Relaxed surfaces of SbCs3Se3 (P213)

Miller indices refer to the conventional cell with roughly a = 10.5 Å. A slab's termination, or an adsorbate's site, needn't be the most stable one. Unless it was free, the lattice is the bulk crystal's, which may come from another functional.

A (110) slab (24 Cs, 8 Sb and 24 Se atoms), relaxed in r2SCAN+rVV10 with the first 24 atoms held:
56
Lattice="10.5421 0 0 0 14.9087 0 0 0 30.6764" pbc="T T F"
Cs 0.725 3.727 12.45
Cs 5.923 11.182 12.552
Se 2.697 9.726 12.718
Cs 4.619 2.805 13.475
Cs 7.161 6.4 13.475
Cs 9.817 10.157 13.475
Sb 2.331 14.478 13.475
Sb 2.94 7.454 13.905
Se 4.777 14.108 14.189
Se 0.494 6.74 14.276
Cs 8.652 0 14.529
Se 1.564 1.471 15.032
Se 6.835 9.711 15.644
Cs 3.381 11.182 16.147
Se 5.765 4.441 16.401
Se 10.048 11.983 16.488
Sb 8.211 3.727 16.771
Cs 4.546 1.025 17.202
Cs 1.89 4.782 17.202
Cs 9.89 8.377 17.202
Sb 7.602 11.612 17.202
Se 7.968 1.456 17.958
Cs 0.652 0 18.124
Cs 5.996 7.454 18.227
Se 6.58 2.784 8.399
Cs 3.208 3.606 9.117
Se 10.186 4.373 9.117
Se 5.585 11.647 9.061
Cs 9.616 0.944 9.269
Sb 8.075 11.113 9.348
Cs 5.014 8.128 9.371
Sb 7.76 4.331 10.01
Cs 2.011 12.21 10.265
Cs 5.973 0.006 10.636
Cs 0.614 7.448 10.565
Se 8.01 8.913 10.7
Se 8.946 12.787 11.126
Se 2.475 0.743 11.171
Se 3.703 5.964 11.928
Se 7.926 2.821 12.127
Se 2.655 8.361 18.549
Se 8.974 5.218 18.748
Se 7.746 10.438 19.506
Se 3.675 13.303 19.55
Se 2.739 2.268 19.976
Cs 0.702 11.176 20.041
Cs 5.885 3.734 20.111
Cs 7.282 13.881 20.412
Sb 2.489 6.851 20.666
Sb 2.804 0.069 21.328
Cs 10.285 3.053 21.305
Cs 4.345 10.237 21.408
Se 4.915 6.809 21.559
Cs 8.479 7.575 21.56
Se 0.314 14.444 21.615
Se 1.309 8.397 22.278

A (111) slab (24 Cs, 8 Sb and 24 Se atoms), relaxed in r2SCAN+rVV10 with the first 21 atoms held:
56
Lattice="14.9087 0 0 7.4544 12.9114 0 0 0 27.0576" pbc="T T F"
Cs 13.987 3.771 11.275
Cs 19.558 10.227 11.275
Cs 11.182 11.824 11.275
Se 11.938 0.79 11.949
Se 2.17 2.178 11.949
Se 8.255 9.943 11.949
Cs 17.581 5.847 12.743
Cs 11.182 7.673 12.743
Cs 15.963 12.303 12.743
Cs 7.454 4.304 12.781
Cs 4.752 1.56 14.276
Cs 11.182 3.335 14.276
Se 14.152 5.565 14.326
Cs 6.43 8.016 14.276
Se 17.922 9.474 14.326
Se 12.652 10.784 14.326
Cs 0 0 14.465
Se 8.169 2.093 15.634
Se 5.183 4.791 15.634
Se 9.012 6.028 15.634
Cs 14.909 8.608 15.95
Cs 12.461 5.935 8.158
Cs 18.447 7.824 8.158
Cs 13.818 12.064 8.158
Se 3.298 1.045 8.267
Se 12.355 2.333 8.267
Se 6.711 9.533 8.267
Cs 7.454 4.304 8.848
Cs 0 0 9.359
Se 15.676 6.431 9.752
Se 12.64 9.032 9.752
Se 16.41 10.36 9.752
Sb 10.65 2.037 10.068
Sb 3.893 2.67 10.068
Sb 7.82 8.205 10.068
Sb 14.909 8.608 10.85
Se 6.136 1.606 10.95
Se 10.45 4.511 10.95
Se 5.777 6.795 10.95
Sb 15.363 4.032 15.951
Sb 10.719 10.502 15.951
Sb 18.644 11.288 15.951
Sb 7.454 4.304 16.732
Se 13.507 2.505 16.942
Se 20.894 10.445 16.942
Se 10.325 12.873 16.942
Cs 12.269 5.867 17.471
Cs 18.602 7.692 17.471
Cs 13.855 12.264 17.471
Se 15.787 5.534 17.99
Se 11.808 9.383 17.99
Se 17.131 10.905 17.99
Cs 10.471 1.404 18.158
Cs 3.435 3.141 18.158
Cs 8.457 8.366 18.158
Cs 0 0 18.874

A (201) slab (36 Cs, 12 Sb and 36 Se atoms), relaxed in r2SCAN+rVV10 with the first 48 atoms held:
84
Lattice="10.5421 0 0 0 23.5728 0 0 0 32.5486" pbc="T T F"
Cs 4.546 19.83 12.414
Se 8.978 0.764 12.462
Se 0.494 10.183 12.546
Se 6.835 13.435 12.905
Cs 3.381 14.989 12.917
Cs 4.619 6.197 13.03
Se 10.048 15.856 12.986
Se 7.968 20.478 12.996
Cs 0.652 19.15 13.613
Sb 7.602 15.731 13.781
Sb 2.331 3.128 14.053
Cs 5.923 23.281 14.221
Se 4.777 3.002 14.848
Cs 9.89 12.661 14.804
Se 2.697 21.953 14.838
Cs 8.652 3.869 14.917
Se 1.564 5.424 14.929
Se 5.765 8.675 15.288
Se 3.707 18.094 15.372
Cs 9.817 22.601 15.42
Sb 8.211 8.114 15.866
Cs 1.89 9.251 15.941
Cs 5.996 12.11 16.068
Se 2.574 12.964 16.237
Se 7.845 15.323 16.311
Cs 0.725 16.177 16.481
Cs 7.161 19.037 16.608
Sb 2.94 20.173 16.683
Cs 4.546 5.687 17.129
Se 8.978 10.193 17.177
Se 0.494 19.613 17.26
Cs 3.381 0.845 17.631
Se 6.835 22.864 17.619
Se 10.048 1.713 17.701
Se 7.968 6.335 17.71
Cs 4.619 15.626 17.745
Cs 0.652 5.006 18.328
Sb 7.602 1.587 18.496
Sb 2.331 12.557 18.768
Cs 5.923 9.137 18.935
Cs 9.89 22.09 19.519
Se 2.697 7.809 19.553
Se 4.777 12.431 19.563
Cs 8.652 13.298 19.632
Se 1.564 14.853 19.644
Se 5.765 18.104 20.003
Se 3.707 3.951 20.086
Cs 9.817 8.457 20.134
Se 6.723 4.63 8.295
Se 10.275 6.482 8.511
Cs 3.409 5.865 8.653
Cs 1.016 9.835 8.791
Sb 7.84 6.628 9.355
Cs 9.726 3.219 9.723
Se 2.598 12.671 10.306
Se 3.786 8.838 10.686
Cs 9.66 13.295 10.713
Se 5.567 22.772 10.743
Sb 8.049 22.276 11.157
Cs 6.035 2.722 11.252
Se 2.517 3.55 11.506
Cs 1.99 0.043 11.682
Se 7.977 5.84 11.845
Cs 0.776 6.793 11.868
Cs 7.142 9.563 12.042
Sb 2.939 10.866 12.053
Sb 8.21 17.421 20.496
Cs 1.871 18.724 20.507
Cs 6.047 21.494 20.681
Se 2.706 22.447 20.703
Cs 7.261 4.671 20.867
Se 7.788 1.164 21.042
Cs 0.764 1.992 21.296
Sb 2.778 6.011 21.391
Se 0.296 5.515 21.806
Cs 4.389 14.992 21.836
Se 9.057 19.449 21.862
Se 7.869 15.617 22.242
Cs 4.455 1.495 22.826
Sb 2.569 21.659 23.194
Cs 6.287 18.453 23.757
Cs 8.68 22.422 23.896
Se 5.004 21.805 24.038
Se 1.452 0.084 24.254

A (210) slab (36 Cs, 12 Sb and 36 Se atoms), relaxed in r2SCAN+rVV10 with the first 40 atoms held:
84
Lattice="10.5421 0 0 0 23.5728 0 0 0 31.9983" pbc="T T F"
Sb 7.602 15.731 12.599
Cs 5.923 7.363 12.767
Sb 2.94 3.4 12.871
Se 2.574 12.044 12.905
Se 0.494 2.605 12.997
Cs 9.817 6.1 13.318
Cs 4.546 19.83 13.966
Se 5.765 23.325 14.286
Se 7.845 13.886 14.379
Sb 8.211 22.53 14.412
Cs 0.652 18.567 14.517
Sb 2.331 10.2 14.684
Se 7.968 20 14.82
Cs 0.725 14.468 15.027
Se 6.835 4.991 15.235
Se 4.777 9.622 15.245
Cs 1.89 23.395 15.154
Se 3.707 16.667 15.29
Cs 4.619 13.269 15.708
Cs 8.652 10.274 15.821
Cs 3.381 6.227 16.177
Cs 9.89 3.232 16.291
Se 8.978 23.407 16.708
Se 10.048 6.879 16.754
Se 1.564 11.51 16.763
Cs 7.161 16.679 16.844
Cs 5.996 2.033 16.971
Se 2.697 20.074 17.179
Sb 7.602 6.301 17.314
Cs 5.923 21.507 17.482
Se 2.574 2.615 17.619
Sb 2.94 17.544 17.586
Se 0.494 16.749 17.712
Cs 9.817 20.243 18.032
Cs 4.546 10.401 18.68
Se 5.765 13.896 19.001
Se 7.845 4.457 19.094
Sb 8.211 13.101 19.127
Cs 0.652 9.137 19.231
Sb 2.331 0.77 19.399
Se 2.445 21.472 8.379
Cs 4.792 5.435 9.018
Sb 8.084 8.142 9.646
Se 5.628 8.818 9.571
Cs 0.636 4.262 9.779
Sb 2.367 19.68 10.127
Cs 0.719 0.106 10.334
Se 7.972 5.609 10.296
Se 3.69 2.43 10.633
Se 6.717 14.534 10.575
Se 4.842 19.098 10.575
Cs 4.851 22.57 10.709
Cs 2.079 9.135 10.877
Cs 9.803 12.834 11.125
Cs 8.597 19.246 11.146
Cs 3.485 15.96 11.514
Se 8.994 9.236 11.809
Se 10.1 16.174 12.028
Cs 6.041 11.48 12.108
Se 2.698 5.892 12.204
Se 1.644 21.076 12.253
Cs 7.009 2.68 12.528
Cs 1.738 13.821 19.471
Se 6.915 18.997 19.745
Se 7.969 10.609 19.795
Cs 0.77 5.021 19.89
Se 4.829 0.327 19.97
Se 3.723 7.265 20.189
Cs 8.756 0.541 20.484
Cs 4.532 3.667 20.874
Cs 3.326 20.828 20.852
Cs 7.35 7.366 21.121
Cs 10.122 17.504 21.29
Se 1.446 1.967 21.423
Se 8.961 14.071 21.365
Se 10.113 20.976 21.423
Se 2.701 10.892 21.702
Cs 5.99 16.395 21.664
Sb 7.638 20.394 21.871
Cs 5.907 12.239 22.219
Se 0.356 7.683 22.428
Sb 2.813 8.359 22.352
Cs 10.063 11.066 22.98
Se 7.716 18.602 23.62

A (310) slab (48 Cs, 16 Sb and 48 Se atoms), relaxed in r2SCAN+rVV10 with the first 63 atoms held:
112
Lattice="10.5421 0 0 0 33.337 0 0 0 32.617" pbc="T T F"
Sb 8.211 16.861 12.347
Se 7.968 14.298 12.393
Se 10.048 1.036 12.452
Se 2.574 30.029 12.705
Sb 7.602 0.385 12.925
Se 1.564 5.619 13.116
Cs 1.89 17.612 13.204
Cs 7.161 10.725 13.928
Se 6.835 22.717 14.015
Sb 2.331 27.952 14.207
Se 7.845 31.645 14.426
Se 2.697 14.038 14.739
Se 8.978 17.404 14.744
Se 4.777 27.3 14.68
Se 0.494 10.671 14.796
Sb 2.94 11.475 14.784
Cs 9.89 20.827 14.812
Cs 4.546 4.25 14.857
Cs 3.381 23.807 15.123
Cs 0.725 32.128 15.149
Cs 0.652 2.921 15.224
Cs 5.923 15.414 15.241
Cs 5.996 19.544 15.316
Cs 8.652 27.865 15.342
Cs 9.817 14.085 15.608
Se 3.707 0.932 15.721
Se 7.968 4.297 15.727
Sb 8.211 6.86 15.681
Se 5.765 7.665 15.669
Cs 4.619 30.845 15.654
Se 10.048 24.372 15.785
Se 2.574 20.028 16.039
Sb 7.602 23.721 16.258
Se 1.564 28.955 16.45
Cs 1.89 7.611 16.538
Cs 7.161 0.724 17.261
Se 6.835 12.716 17.349
Sb 2.331 17.95 17.54
Se 7.845 21.643 17.76
Se 4.777 17.299 18.013
Se 0.494 0.67 18.13
Sb 2.94 1.474 18.118
Se 2.697 4.037 18.072
Se 8.978 7.403 18.078
Cs 9.89 10.826 18.145
Cs 4.546 27.586 18.191
Cs 3.381 13.806 18.456
Cs 0.725 22.127 18.483
Cs 5.923 5.413 18.575
Cs 5.996 9.543 18.649
Cs 0.652 26.257 18.558
Cs 8.652 17.864 18.676
Cs 9.817 4.084 18.941
Cs 4.619 20.844 18.987
Sb 8.211 30.196 19.015
Se 5.765 31 19.003
Se 10.048 14.371 19.119
Se 3.707 24.267 19.055
Se 7.968 27.633 19.06
Se 2.574 10.027 19.373
Sb 7.602 13.72 19.592
Se 1.564 18.954 19.783
Cs 1.89 30.946 19.871
Cs 4.809 23.976 8.005
Cs 0.607 22.299 8.438
Sb 8.109 26.636 8.983
Se 5.639 27.277 8.987
Se 3.789 20.741 9.163
Se 8.058 24.04 9.229
Se 2.597 6.778 9.451
Cs 2.046 27.375 10.271
Se 6.758 32.821 10.735
Sb 2.459 4.68 10.823
Cs 7.043 20.722 10.847
Se 2.673 23.995 11.075
Cs 9.839 31.087 11.111
Se 8.982 27.421 11.303
Se 4.909 4.079 11.372
Cs 4.712 14.335 11.378
Se 0.495 20.585 11.448
Sb 2.939 21.434 11.437
Cs 0.811 8.604 11.719
Cs 6.037 29.574 11.815
Cs 3.559 0.819 11.852
Cs 5.915 25.374 11.94
Cs 8.564 4.147 11.96
Cs 0.665 12.916 11.952
Cs 4.814 7.47 12.052
Se 5.76 17.603 12.283
Cs 9.889 24.102 12.266
Se 3.694 10.996 12.375
Cs 7.34 24.265 20.113
Se 6.907 2.6 20.49
Sb 2.362 7.97 20.9
Se 7.75 11.617 21.072
Se 2.746 27.536 21.294
Se 4.844 7.404 21.408
Sb 2.86 24.922 21.424
Se 8.953 30.713 21.418
Se 0.402 24.26 21.46
Cs 10.059 0.892 21.74
Cs 3.34 4.222 21.783
Cs 0.533 12.205 21.832
Cs 8.831 7.599 21.887
Cs 5.973 28.774 21.875
Cs 6.022 33.066 22.029
Se 10.123 4.306 22.411
Cs 10.082 27.499 22.49
Cs 4.683 10.553 22.729
Sb 7.645 3.688 22.785
Se 1.493 9.013 23.029
Se 7.724 1.664 24.265

A (221) slab (36 Cs, 12 Sb and 36 Se atoms), relaxed in r2SCAN+rVV10 with the first 35 atoms held:
84
Lattice="14.9087 0 0 7.4544 22.3631 0 0 0 28.4991" pbc="T T F"
Cs 3.727 2.165 11.999
Se 11.938 4.154 12.137
Se 17.922 13.157 12.061
Sb 14.909 21.264 12.28
Cs 12.104 0.628 12.434
Cs 6.43 11.741 12.41
Se 20.893 19.591 12.884
Se 14.152 9.396 13.124
Se 0.801 0.538 13.16
Sb 18.636 15.339 13.225
Cs 8.509 3.024 13.281
Sb 10.751 14.622 13.428
Se 10.38 17.165 13.57
Cs 11.182 7.237 13.683
Cs 14.909 12.766 13.859
Cs 4.752 5.529 14.167
Cs 13.987 16.779 14.191
Se 9.012 10.197 14.257
Se 5.999 14.715 14.263
Cs 11.182 20.933 14.541
Se 5.183 9.007 14.594
Cs 14.909 4.079 14.772
Cs 17.581 19.175 15.038
Se 5.198 1.994 15.218
Sb 15.339 8.41 15.185
Se 8.169 6.411 15.328
Se 17.079 15.429 15.273
Cs 18.636 12.104 15.513
Cs 7.454 17.701 15.495
Se 10.467 0.733 15.575
Se 11.938 14.094 15.651
Sb 7.454 8.84 15.794
Cs 12.104 10.567 15.948
Cs 21.338 21.68 15.924
Se 13.438 7.167 16.398
Se 12.096 4.459 8.205
Se 3.098 3.637 8.658
Cs 6.334 1.799 8.843
Se 21.74 21.497 9.612
Cs 14.753 2.631 9.932
Sb 3.827 5.57 10.035
Cs 14.094 6.622 10.041
Cs 18.491 19.952 9.975
Sb 10.569 4.999 10.073
Se 10.764 7.653 10.265
Cs 12.563 17.988 10.529
Se 8.94 0.339 10.787
Se 6.031 4.657 11.057
Se 12.631 21.381 11.125
Cs 11.438 10.865 11.246
Cs 7.468 16.823 11.486
Cs 7.607 7.602 11.668
Se 12.532 14.355 11.67
Sb 7.983 20.786 11.71
Cs 17.516 9.041 11.862
Se 15.728 18.841 11.874
Se 2.064 5.558 11.997
Cs 8.488 13.48 16.39
Se 13.956 19.287 16.634
Sb 11.217 2.886 16.687
Se 15.673 10.456 16.742
Sb 3.22 2.144 16.828
Se 2.895 4.724 17.185
Cs 7.416 0.227 17.414
Cs 11.181 17.058 17.427
Cs 3.407 8.09 17.516
Se 13.469 2.311 17.838
Cs 14.811 14.147 17.804
Se 9.175 19.911 17.77
Cs 6.386 4.126 17.91
Cs 10.443 6.376 17.992
Se 20.2 19.262 18.182
Cs 19.094 16.095 18.286
Sb 15.463 18.265 18.484
Se 9.689 3.085 18.736
Se 7.777 16.146 18.681
Cs 14.896 5.195 19.003
Se 4.249 1.483 19.061
Sb 7.51 18.629 19.29
Cs 18.563 22.209 19.366
Cs 0.942 0.382 19.576
Se 13.835 16.783 19.778
Cs 12.31 20.145 19.869
Se 15.788 20.228 20.035

A (211) slab (36 Cs, 12 Sb and 36 Se atoms), relaxed in r2SCAN+rVV10 with the first 48 atoms held:
84
Lattice="14.9087 0 0 0 18.2594 0 0 0 32.1961" pbc="T T F"
Se 6.698 6.384 12.494
Se 0.714 2.675 12.57
Se 10.38 0.298 13.039
Se 11.938 14.848 12.965
Cs 8.509 13.264 13.247
Cs 13.884 8.711 13.264
Cs 13.987 17.883 13.323
Se 2.17 16.156 13.428
Se 12.637 5.218 13.469
Sb 7.885 4.389 13.607
Se 10.467 10.069 13.797
Se 5.984 2.675 13.88
Se 1.557 6.384 13.881
Se 5.198 11.304 14.233
Sb 0 4.389 14.352
Cs 7.454 17.883 14.92
Cs 7.454 8.711 15.039
Cs 0 13.264 15.073
Cs 2.673 1.091 15.399
Cs 4.752 14.798 15.416
Cs 4.649 5.71 15.475
Sb 3.297 10.476 15.759
Cs 11.182 2.813 16.007
Se 8.255 5.218 16.016
Cs 11.182 7.216 16.007
Sb 11.182 11.178 16.007
Cs 11.182 16.471 16.007
Se 13.453 10.069 16.494
Se 14.152 0.298 16.798
Se 8.169 14.848 16.874
Se 4.483 8.761 17.269
Se 2.926 12.471 17.343
Cs 6.43 2.625 17.568
Cs 1.054 7.178 17.55
Cs 6.532 11.796 17.627
Se 9.624 10.069 17.731
Se 5.183 17.391 17.773
Sb 0.43 16.562 17.911
Se 3.013 3.983 18.1
Se 9.012 0.298 18.185
Se 13.438 14.848 18.184
Se 12.652 5.218 18.537
Sb 7.454 16.562 18.656
Cs 0 11.796 19.224
Cs 0 2.625 19.343
Cs 7.454 7.178 19.377
Cs 12.206 8.711 19.72
Cs 10.127 13.264 19.702
Se 0.961 12.811 8.982
Se 14.359 9.089 9.69
Cs 0.956 16.233 9.863
Se 12.566 17.501 9.949
Sb 1.473 10.579 10.025
Se 3.819 0.146 10.334
Cs 14.838 5.802 10.645
Cs 12.883 12.153 10.719
Cs 7.467 0.503 10.766
Cs 12.142 2.56 11.088
Cs 3.898 3.773 11.4
Cs 3.651 13.469 11.382
Sb 10.775 16.546 11.434
Cs 3.814 8.632 12.223
Se 6.16 15.815 12.274
Se 1.27 11.175 12.568
Sb 4.247 17.524 12.64
Cs 3.38 14.962 19.807
Cs 12.096 17.971 19.77
Sb 10.649 4.367 19.859
Sb 3.549 5.261 20.233
Cs 3.53 10.259 20.232
Se 0.839 17.426 20.31
Cs 3.807 1.329 20.532
Se 5.833 4.363 20.924
Se 0.599 8.76 21.329
Se 11.732 2.725 21.519
Se 10.136 6.309 21.48
Se 2.033 4.151 21.983
Se 12.697 11.616 22.01
Cs 14.131 14.833 22.037
Cs 13.599 5.649 22.122
Se 1.781 12.488 22.329
Cs 8.549 3.479 22.833
Sb -0.001 10.721 22.946
Cs 2.855 7.12 23.461
